Relaxed structures: amorphous Si0.8Sc0.2O1.16N0.5 on 4H-SiC

The learned potential PET-MAD made the insulator by melting and quenching. DFT then relaxed each cell, the stacks only partly.

A periodic stack with two interfaces, and hydrogen caps where the channel is cut (C120H24N25O58Sc9Si155), relaxed in r2SCAN:
391
Lattice="9.2284 5.328 0 -9.2284 5.328 0 0 0 45.4919" pbc="T T T"
Si -0.024 0.039 0.032
Si -1.532 2.653 0.009
Si 6.161 5.345 0.008
Si -4.571 7.974 0.033
Si -1.488 8.02 0.009
Si -4.605 2.658 0.123
Si -6.137 5.252 0.054
C 1.563 4.433 0.525
C 0.046 1.806 0.606
C -1.551 4.429 0.585
C 4.642 4.428 0.636
C 7.694 4.458 0.635
C -6.119 7.059 0.615
C -3.029 7.098 0.584
C -0.009 7.067 0.645
C 1.502 9.741 0.56
C -3.055 1.771 0.694
C -4.602 4.435 0.695
C 3.051 7.12 0.659
Si -3.07 1.774 2.541
Si 0.013 1.785 2.502
Si -4.607 4.442 2.544
Si -1.544 4.438 2.495
Si 1.543 4.437 2.472
Si 4.622 4.44 2.516
Si 7.686 4.444 2.521
Si -6.15 7.095 2.506
Si -3.064 7.099 2.495
Si 0 7.093 2.516
Si 3.063 7.107 2.523
Si 1.528 9.759 2.497
C -1.538 0.888 3.142
C 1.538 0.888 3.142
C -6.152 3.552 3.142
C -3.076 3.552 3.142
C 0 3.552 3.142
C 3.076 3.552 3.142
C 6.152 3.552 3.142
C -4.614 6.216 3.142
C -1.538 6.216 3.142
C 1.538 6.216 3.142
C 4.614 6.216 3.142
C 0 8.88 3.142
Si -1.538 0.888 5.036
Si 1.538 0.888 5.036
Si -6.152 3.552 5.036
Si -3.076 3.552 5.036
Si 0 3.552 5.036
Si 3.076 3.552 5.036
Si 6.152 3.552 5.036
Si -4.614 6.216 5.036
Si -1.538 6.216 5.036
Si 1.538 6.216 5.036
Si 4.614 6.216 5.036
Si 0 8.88 5.036
C -3.076 1.776 5.666
C 0 1.776 5.666
C 3.076 1.776 5.666
C -7.69 4.44 5.666
C -4.614 4.44 5.666
C -1.538 4.44 5.666
C 1.538 4.44 5.666
C 4.614 4.44 5.666
C 7.69 4.44 5.666
C -3.076 7.104 5.666
C 0 7.104 5.666
C 3.076 7.104 5.666
Si -3.076 1.776 7.554
Si 0 1.776 7.554
Si 3.076 1.776 7.554
Si -7.69 4.44 7.554
Si -4.614 4.44 7.554
Si -1.538 4.44 7.554
Si 1.538 4.44 7.554
Si 4.614 4.44 7.554
Si 7.69 4.44 7.554
Si -3.076 7.104 7.554
Si 0 7.104 7.554
Si 3.076 7.104 7.554
C 0 0 8.178
C -4.614 2.664 8.178
C -1.538 2.664 8.178
C 1.538 2.664 8.178
C 4.614 2.664 8.178
C -6.152 5.328 8.178
C -3.076 5.328 8.178
C 0 5.328 8.178
C 3.076 5.328 8.178
C 6.152 5.328 8.178
C -1.538 7.992 8.178
C 1.538 7.992 8.178
Si 0 0 10.071
Si -4.614 2.664 10.071
Si -1.538 2.664 10.071
Si 1.538 2.664 10.071
Si 4.614 2.664 10.071
Si -6.152 5.328 10.071
Si -3.076 5.328 10.071
Si 0 5.328 10.071
Si 3.076 5.328 10.071
Si 6.152 5.328 10.071
Si -1.538 7.992 10.071
Si 1.538 7.992 10.071
C -3.076 1.776 10.702
C 0 1.776 10.702
C 3.076 1.776 10.702
C -7.69 4.44 10.702
C -4.614 4.44 10.702
C -1.538 4.44 10.702
C 1.538 4.44 10.702
C 4.614 4.44 10.702
C 7.69 4.44 10.702
C -3.076 7.104 10.702
C 0 7.104 10.702
C 3.076 7.104 10.702
H -3.076 1.776 11.772
H 0 1.776 11.772
H 3.076 1.776 11.772
H -7.69 4.44 11.772
H -4.614 4.44 11.772
H -1.538 4.44 11.772
H 1.538 4.44 11.772
H 4.614 4.44 11.772
H 7.69 4.44 11.772
H -3.076 7.104 11.772
H 0 7.104 11.772
H 3.076 7.104 11.772
H -3.076 1.776 15.632
H 0 1.776 15.632
H 3.076 1.776 15.632
H -7.69 4.44 15.632
H -4.614 4.44 15.632
H -1.538 4.44 15.632
H 1.538 4.44 15.632
H 4.614 4.44 15.632
H 7.69 4.44 15.632
H -3.076 7.104 15.632
H 0 7.104 15.632
H 3.076 7.104 15.632
C -3.076 1.776 16.702
C 0 1.776 16.702
C 3.076 1.776 16.702
C -7.69 4.44 16.702
C -4.614 4.44 16.702
C -1.538 4.44 16.702
C 1.538 4.44 16.702
C 4.614 4.44 16.702
C 7.69 4.44 16.702
C -3.076 7.104 16.702
C 0 7.104 16.702
C 3.076 7.104 16.702
Si 0 0 17.333
Si -4.614 2.664 17.333
Si -1.538 2.664 17.333
Si 1.538 2.664 17.333
Si 4.614 2.664 17.333
Si -6.152 5.328 17.333
Si -3.076 5.328 17.333
Si 0 5.328 17.333
Si 3.076 5.328 17.333
Si 6.152 5.328 17.333
Si -1.538 7.992 17.333
Si 1.538 7.992 17.333
C 0 0 19.227
C -4.614 2.664 19.227
C -1.538 2.664 19.227
C 1.538 2.664 19.227
C 4.614 2.664 19.227
C -6.152 5.328 19.227
C -3.076 5.328 19.227
C 0 5.328 19.227
C 3.076 5.328 19.227
C 6.152 5.328 19.227
C -1.538 7.992 19.227
C 1.538 7.992 19.227
Si -3.076 1.776 19.85
Si 0 1.776 19.85
Si 3.076 1.776 19.85
Si -7.69 4.44 19.85
Si -4.614 4.44 19.85
Si -1.538 4.44 19.85
Si 1.538 4.44 19.85
Si 4.614 4.44 19.85
Si 7.69 4.44 19.85
Si -3.076 7.104 19.85
Si 0 7.104 19.85
Si 3.076 7.104 19.85
C -3.076 1.776 21.738
C 0 1.776 21.738
C 3.076 1.776 21.738
C -7.69 4.44 21.738
C -4.614 4.44 21.738
C -1.538 4.44 21.738
C 1.538 4.44 21.738
C 4.614 4.44 21.738
C 7.69 4.44 21.738
C -3.076 7.104 21.738
C 0 7.104 21.738
C 3.076 7.104 21.738
Si -1.538 0.888 22.369
Si 1.538 0.888 22.369
Si -6.152 3.552 22.369
Si -3.076 3.552 22.369
Si 0 3.552 22.369
Si 3.076 3.552 22.369
Si 6.152 3.552 22.369
Si -4.614 6.216 22.369
Si -1.538 6.216 22.369
Si 1.538 6.216 22.369
Si 4.614 6.216 22.369
Si 0 8.88 22.369
C -1.538 0.888 24.262
C 1.538 0.888 24.262
C -6.152 3.552 24.262
C -3.076 3.552 24.262
C 0 3.552 24.262
C 3.076 3.552 24.262
C 6.152 3.552 24.262
C -4.614 6.216 24.262
C -1.538 6.216 24.262
C 1.538 6.216 24.262
C 4.614 6.216 24.262
C 0 8.88 24.262
Si -3.086 1.782 24.838
Si -0.003 1.756 24.875
Si 3.078 1.797 24.925
Si 1.533 4.44 24.893
Si 4.605 4.442 24.867
Si 7.695 4.444 24.875
Si -4.616 4.453 24.938
Si -1.556 4.454 24.898
Si -3.076 7.096 24.908
Si 0.005 7.087 24.888
Si 3.081 7.095 24.894
Si 1.536 9.764 24.896
C -3.111 1.805 26.669
C 4.592 4.46 26.719
C -0.03 1.72 26.761
C 1.502 4.441 26.767
C 7.68 4.441 26.784
C -1.599 4.469 26.781
C -3.076 7.107 26.812
C 0.012 7.067 26.772
C 3.087 7.082 26.785
C 1.532 9.744 26.814
C 3.071 1.846 26.864
C -4.651 4.488 26.908
Si -1.595 2.665 27.289
Si 6.109 5.38 27.283
Si -1.508 7.975 27.34
Si -4.625 2.671 27.399
Si 1.445 2.686 27.42
Si 4.668 2.749 27.434
Si -0.044 5.284 27.424
Si 3.048 5.292 27.414
Si 1.558 7.931 27.394
Si -0.004 10.599 27.395
Si -6.218 5.401 27.458
Si -3.106 5.386 27.587
O -1.3 8.008 28.935
O -4.419 2.589 29.029
N -1.704 2.676 28.988
O 0.96 2.713 28.977
O 4.985 3.033 29.033
O 3.017 5.127 29.022
N 6.033 5.575 28.969
O -6.537 5.683 29.041
O 1.638 7.793 28.998
O -0.182 5.013 29.052
O -3.176 5.62 29.267
O 0.198 10.143 29.426
Si -3.066 1.835 29.61
Si -0.327 3.489 29.714
Si 5.616 4.254 29.94
Si -0.832 8.89 30.208
Si -7.511 5.327 30.291
Si 1.826 7.809 30.618
Si 2.85 4.955 30.663
Si -3.064 5.735 30.924
N -2.276 9.299 30.931
N -6.649 3.974 30.987
O 4.473 4.619 31.09
O 2.602 6.515 31.144
O 1.228 1.174 31.226
O -3.023 1.754 31.217
N 1.846 3.847 31.224
N 0.221 7.989 31.221
N -0.728 3.22 31.364
O -1.576 6.091 31.406
N -3.591 4.281 31.666
O -3.904 6.936 31.819
Si 0.891 2.717 31.905
Si -2.335 3.018 32.026
Si -5.331 4.104 32.117
Si -0.621 7 32.355
Sc 5.811 3.785 32.641
O -5.838 5.539 32.793
Si -4.773 6.636 33.217
O 3.9 8.284 33.207
O 0.192 6.037 33.334
O -1.526 8.043 33.272
O 0.892 2.474 33.473
O 4.028 2.869 33.533
O -2.191 2.65 33.589
O -0.28 10.439 33.832
O 2.34 4.834 34.232
N 6.368 4.505 34.443
Si -1.268 9.316 34.372
O -3.977 6.053 34.486
Si 1.08 5.792 34.703
Sc 0.629 1.224 34.872
Si 3.167 3.59 34.851
Sc 3.628 7.883 35.062
Si -2.525 2.478 35.182
N 1.67 7.299 35.208
N 5.32 6.845 35.52
O 2.51 2.282 35.564
O -7.655 4.756 35.576
O -2.833 4.023 35.682
Si 5.527 5.15 35.779
O -0.692 8.638 35.754
O 0.279 5.041 35.886
Si -3.873 5.23 35.902
Si 0.902 8.536 36.041
N -1.168 1.856 36.091
N 4.204 4.135 36.074
O -5.297 4.385 36.253
Si -6.783 4.786 37.035
N -3.655 6.385 37.094
Sc 3.855 2.383 37.229
O 6.49 5.147 37.195
Si -1.719 1.021 37.411
N 1.543 8.795 37.604
Sc 0.204 4.601 37.781
N -6.702 6.17 37.867
O 1.236 3.1 38.411
O -1.846 4.658 38.48
Si -2.761 6.135 38.47
O 1.144 6.107 38.733
O -1.274 1.406 38.884
O -1.796 7.348 38.901
Si 1.928 1.8 39.117
O 3.511 2.481 39.415
Sc 0.905 8.252 39.459
O -3.732 2.928 39.648
O 3.656 5.017 39.556
N -0.811 9.586 39.735
O -3.56 5.612 39.811
Si -2.736 4.179 39.89
Si 2.327 5.947 39.883
N 2.775 7.567 40.123
Si -0.581 0.525 40.164
Si -1.821 8.351 40.248
N 1.027 1.079 40.346
Si 4.194 3.68 40.309
O 5.794 3.439 40.405
Si 4.278 7.919 40.733
O -1.773 4.13 41.148
O 1.494 5.31 41.115
N -0.986 7.422 41.48
O -1.337 0.954 41.589
O 4.805 6.637 41.626
O -4.921 3.946 41.665
O 3.55 3.694 41.806
O -5.798 6.478 41.931
O 0.797 9.337 41.936
Sc -7.614 5.793 42.292
Sc -1.653 5.576 42.451
Si -0.04 8.206 42.738
Si 3.457 2.428 42.868
Sc 1.741 4.681 42.876
Si -1.579 0.983 43.175
Si -4.649 4.234 43.233
Si 4.687 6.399 43.224
N 1.897 2.581 43.632
N -3.296 5.178 43.704
O -0.224 0.212 43.847
O -1.482 2.481 43.846
O -0.092 5.254 43.791
N 3.345 5.527 43.806
N 6.183 5.608 43.751
O 1.219 7.751 43.791
N -4.588 2.66 43.912
O -6.057 4.94 43.907
O -4.542 7.924 43.894
O -1.283 8.168 43.875
Si 1.624 2.63 45.37
Si -3.106 5.308 45.417
Si 1.489 7.925 45.423
Si -0.024 5.307 45.464
Si 3.141 5.368 45.486

A periodic stack with two interfaces, and hydrogen caps where the channel is cut (C120H24N25O58Sc9Si155), relaxed in r2SCAN:
391
Lattice="9.2284 5.328 0 -9.2284 5.328 0 0 0 47.0655" pbc="T T T"
Si 6.171 5.344 0.046
Si -6.188 5.418 0.004
Si -1.516 8.014 0.036
Si -1.514 2.661 0.101
Si -9.203 5.323 0.071
C 4.636 4.421 0.545
C 3.082 7.132 0.537
C -3.106 1.807 0.638
C 0.049 1.785 0.625
C 3.074 1.834 0.647
C -7.66 4.45 0.639
C -4.593 4.51 0.553
C -3.032 7.081 0.577
C 0.018 7.114 0.626
C -1.456 4.439 0.656
C 1.577 4.471 0.678
C 7.696 4.45 0.696
Si 0.016 1.778 2.52
Si 3.072 1.79 2.52
Si -7.684 4.44 2.524
Si -1.52 4.441 2.53
Si 1.543 4.443 2.53
Si 4.615 4.432 2.492
Si 7.69 4.44 2.545
Si -4.608 4.455 2.484
Si -3.068 7.095 2.5
Si 0.005 7.101 2.514
Si 3.074 7.109 2.482
Si 6.139 7.11 2.519
C -1.538 0.888 3.142
C 1.538 0.888 3.142
C -6.152 3.552 3.142
C -3.076 3.552 3.142
C 0 3.552 3.142
C 3.076 3.552 3.142
C 6.152 3.552 3.142
C -4.614 6.216 3.142
C -1.538 6.216 3.142
C 1.538 6.216 3.142
C 4.614 6.216 3.142
C 0 8.88 3.142
Si -1.538 0.888 5.036
Si 1.538 0.888 5.036
Si -6.152 3.552 5.036
Si -3.076 3.552 5.036
Si 0 3.552 5.036
Si 3.076 3.552 5.036
Si 6.152 3.552 5.036
Si -4.614 6.216 5.036
Si -1.538 6.216 5.036
Si 1.538 6.216 5.036
Si 4.614 6.216 5.036
Si 0 8.88 5.036
C -3.076 1.776 5.666
C 0 1.776 5.666
C 3.076 1.776 5.666
C -7.69 4.44 5.666
C -4.614 4.44 5.666
C -1.538 4.44 5.666
C 1.538 4.44 5.666
C 4.614 4.44 5.666
C 7.69 4.44 5.666
C -3.076 7.104 5.666
C 0 7.104 5.666
C 3.076 7.104 5.666
Si -3.076 1.776 7.554
Si 0 1.776 7.554
Si 3.076 1.776 7.554
Si -7.69 4.44 7.554
Si -4.614 4.44 7.554
Si -1.538 4.44 7.554
Si 1.538 4.44 7.554
Si 4.614 4.44 7.554
Si 7.69 4.44 7.554
Si -3.076 7.104 7.554
Si 0 7.104 7.554
Si 3.076 7.104 7.554
C 0 0 8.178
C -4.614 2.664 8.178
C -1.538 2.664 8.178
C 1.538 2.664 8.178
C 4.614 2.664 8.178
C -6.152 5.328 8.178
C -3.076 5.328 8.178
C 0 5.328 8.178
C 3.076 5.328 8.178
C 6.152 5.328 8.178
C -1.538 7.992 8.178
C 1.538 7.992 8.178
Si 0 0 10.071
Si -4.614 2.664 10.071
Si -1.538 2.664 10.071
Si 1.538 2.664 10.071
Si 4.614 2.664 10.071
Si -6.152 5.328 10.071
Si -3.076 5.328 10.071
Si 0 5.328 10.071
Si 3.076 5.328 10.071
Si 6.152 5.328 10.071
Si -1.538 7.992 10.071
Si 1.538 7.992 10.071
C -3.076 1.776 10.702
C 0 1.776 10.702
C 3.076 1.776 10.702
C -7.69 4.44 10.702
C -4.614 4.44 10.702
C -1.538 4.44 10.702
C 1.538 4.44 10.702
C 4.614 4.44 10.702
C 7.69 4.44 10.702
C -3.076 7.104 10.702
C 0 7.104 10.702
C 3.076 7.104 10.702
H -3.076 1.776 11.772
H 0 1.776 11.772
H 3.076 1.776 11.772
H -7.69 4.44 11.772
H -4.614 4.44 11.772
H -1.538 4.44 11.772
H 1.538 4.44 11.772
H 4.614 4.44 11.772
H 7.69 4.44 11.772
H -3.076 7.104 11.772
H 0 7.104 11.772
H 3.076 7.104 11.772
H -3.076 1.776 15.632
H 0 1.776 15.632
H 3.076 1.776 15.632
H -7.69 4.44 15.632
H -4.614 4.44 15.632
H -1.538 4.44 15.632
H 1.538 4.44 15.632
H 4.614 4.44 15.632
H 7.69 4.44 15.632
H -3.076 7.104 15.632
H 0 7.104 15.632
H 3.076 7.104 15.632
C -3.076 1.776 16.702
C 0 1.776 16.702
C 3.076 1.776 16.702
C -7.69 4.44 16.702
C -4.614 4.44 16.702
C -1.538 4.44 16.702
C 1.538 4.44 16.702
C 4.614 4.44 16.702
C 7.69 4.44 16.702
C -3.076 7.104 16.702
C 0 7.104 16.702
C 3.076 7.104 16.702
Si 0 0 17.333
Si -4.614 2.664 17.333
Si -1.538 2.664 17.333
Si 1.538 2.664 17.333
Si 4.614 2.664 17.333
Si -6.152 5.328 17.333
Si -3.076 5.328 17.333
Si 0 5.328 17.333
Si 3.076 5.328 17.333
Si 6.152 5.328 17.333
Si -1.538 7.992 17.333
Si 1.538 7.992 17.333
C 0 0 19.227
C -4.614 2.664 19.227
C -1.538 2.664 19.227
C 1.538 2.664 19.227
C 4.614 2.664 19.227
C -6.152 5.328 19.227
C -3.076 5.328 19.227
C 0 5.328 19.227
C 3.076 5.328 19.227
C 6.152 5.328 19.227
C -1.538 7.992 19.227
C 1.538 7.992 19.227
Si -3.076 1.776 19.85
Si 0 1.776 19.85
Si 3.076 1.776 19.85
Si -7.69 4.44 19.85
Si -4.614 4.44 19.85
Si -1.538 4.44 19.85
Si 1.538 4.44 19.85
Si 4.614 4.44 19.85
Si 7.69 4.44 19.85
Si -3.076 7.104 19.85
Si 0 7.104 19.85
Si 3.076 7.104 19.85
C -3.076 1.776 21.738
C 0 1.776 21.738
C 3.076 1.776 21.738
C -7.69 4.44 21.738
C -4.614 4.44 21.738
C -1.538 4.44 21.738
C 1.538 4.44 21.738
C 4.614 4.44 21.738
C 7.69 4.44 21.738
C -3.076 7.104 21.738
C 0 7.104 21.738
C 3.076 7.104 21.738
Si -1.538 0.888 22.369
Si 1.538 0.888 22.369
Si -6.152 3.552 22.369
Si -3.076 3.552 22.369
Si 0 3.552 22.369
Si 3.076 3.552 22.369
Si 6.152 3.552 22.369
Si -4.614 6.216 22.369
Si -1.538 6.216 22.369
Si 1.538 6.216 22.369
Si 4.614 6.216 22.369
Si 0 8.88 22.369
C -1.538 0.888 24.262
C 1.538 0.888 24.262
C -6.152 3.552 24.262
C -3.076 3.552 24.262
C 0 3.552 24.262
C 3.076 3.552 24.262
C 6.152 3.552 24.262
C -4.614 6.216 24.262
C -1.538 6.216 24.262
C 1.538 6.216 24.262
C 4.614 6.216 24.262
C 0 8.88 24.262
Si -3.074 1.778 24.903
Si -0.003 1.774 24.884
Si 3.071 1.773 24.859
Si -4.612 4.446 24.866
Si -1.548 4.432 24.913
Si 1.543 4.436 24.891
Si 4.618 4.441 24.918
Si -3.089 7.097 24.911
Si -0.014 7.102 24.912
Si 3.071 7.097 24.871
Si -1.544 9.746 24.918
Si 1.532 9.766 24.891
C 3.041 1.768 26.698
C -4.633 4.443 26.714
C 3.046 7.082 26.741
C -0.02 1.757 26.755
C -1.568 4.415 26.82
C 1.544 4.417 26.789
C -3.143 7.072 26.805
C -0.05 7.075 26.825
C 6.139 7.106 26.8
C -1.564 9.695 26.818
C 1.513 9.749 26.789
C 4.616 4.442 26.868
Si -4.65 2.693 27.327
Si -6.17 5.333 27.35
Si -1.533 2.635 27.445
Si 1.52 2.623 27.358
Si 4.54 2.638 27.413
Si -0.011 5.279 27.41
Si 3.06 5.326 27.393
Si 1.488 7.972 27.368
Si -0.031 10.627 27.388
Si -3.132 5.291 27.457
Si 6.184 5.336 27.459
Si -1.625 7.891 27.515
O 1.649 2.503 29.012
O 4.243 2.612 29.035
N -4.929 2.91 29.008
O 0.042 5.084 28.995
O 9.068 5.385 29.003
O 1.588 7.865 29.015
O -1.385 2.432 29.115
N -6.053 5.491 29.055
O 6.438 5.501 29.072
O 3.064 5.64 29.116
O -1.841 7.558 29.136
N -3.305 5.222 29.207
Si 2.997 7.336 29.601
Si 2.969 1.745 29.68
Si -4.826 4.486 29.782
Si 7.819 6.133 29.78
Si -2.543 6.446 30.186
Sc -0.253 4.157 30.616
Si 3.11 5.204 30.955
O -1.338 5.777 31.135
N 3.202 6.903 31.206
O 2.786 1.713 31.272
O 1.655 4.513 31.337
N -1.218 0.768 31.385
N -5.257 4.239 31.392
N 4.235 4.207 31.529
N -3.552 6.954 31.462
O -3.357 2.47 31.657
Si 4.293 8.028 32.01
Si 5.349 3.157 32.192
Si -2.067 1.771 32.345
O -0.981 3.125 32.598
O -2.339 8.85 32.639
Sc -5.274 5.861 32.75
Sc 2.589 3.085 32.751
Sc -1.81 6.768 32.953
N 4.496 2.664 33.627
O 6.402 6.251 33.616
O 4.106 7.655 33.582
O -4.089 4.776 33.907
O -6.931 6.484 33.916
Si -0.472 3.838 34.044
N -0.586 5.478 34.005
O -0.224 7.967 34.026
Sc -1.355 9.8 34.093
O -0.195 0.69 34.418
Si 4.934 6.545 34.419
N 1.166 3.4 34.496
N 3.951 5.162 34.608
Si 1.067 1.553 34.922
O -1.457 3.008 35.016
O -2.812 6.567 35.043
Si 0.112 6.655 35.002
Si 4.696 3.621 35.098
Si 2.408 4.588 35.352
Si -3.886 5.343 35.376
N 6.37 3.74 35.637
O 1.518 5.963 35.584
O 5.492 7.189 35.819
O -5.195 5.877 36.127
Si -2.511 2.856 36.206
N 3.323 3.412 36.234
Si -2.276 7.588 36.23
O -0.679 7.22 36.35
N -3.061 4.401 36.555
N 0.979 1.429 36.699
Sc -6.22 6.967 37.296
O -1.659 2.261 37.463
O -2.896 6.938 37.62
Si -0.251 1.569 37.841
Si -2.831 5.322 37.961
O -1.285 5.009 38.486
O 8.338 5.645 38.836
O -4.133 5.032 38.868
O 0.413 2.716 39.059
O 5.628 4.625 39.416
N -6.554 6.292 39.402
Si -0.555 4.171 39.667
Si 7.206 5.071 39.849
Si -5.333 5.203 39.979
Si 1.651 1.973 40.249
O -6.035 3.712 40.203
O 0.723 4.954 40.33
N -1.751 3.757 40.725
Si 4.859 5.41 40.728
O 2.648 3.166 40.841
N 3.337 6.212 40.839
O -1.243 9.216 40.857
N 6.477 6.017 41.145
O -4.455 5.636 41.269
O 0.561 1.63 41.378
Si 1.706 5.694 41.395
Si 2.896 7.937 41.36
N 1.169 7.363 41.462
Si -0.402 7.944 41.745
Sc -2.663 5.162 41.89
O -1.554 6.857 41.904
Sc -1.201 2.325 41.974
O 4.701 4.208 42.016
Si 3.16 3.509 42.334
Sc 6.799 4.542 42.574
N 2.003 4.673 42.924
N 3.402 8.307 42.853
O -0.435 8.875 43.187
O 3.303 2.205 43.268
O -0.858 4.072 43.318
O -3.156 3.425 43.405
O 7.656 6.114 43.367
Si -4.77 3.622 43.859
O -4.63 5.302 43.892
Si -1.928 3.838 44.474
Si -5.434 6.562 44.475
Si 1.635 4.582 44.651
Si -0.097 8.921 44.802
Si -1.484 0.881 44.946
O -4.729 2.954 45.378
O 1.587 3.052 45.37
O -2.539 5.043 45.422
O 2.956 5.247 45.402
O 0.346 5.327 45.407
O -4.586 7.61 45.417
O 1.251 8.223 45.392
N -0.159 10.55 45.405
N -1.508 2.505 45.455
O 6.364 5.445 45.465
O -6.452 5.742 45.469
O -1.381 8.121 45.456
Si -4.63 2.741 46.99
Si 1.561 2.747 47.022
Si -2.953 5.288 47.021
Si 3.091 5.335 47.036
Si -4.589 7.933 47.039
Si 1.522 8.028 47.029
Si 0.086 5.348 47.059
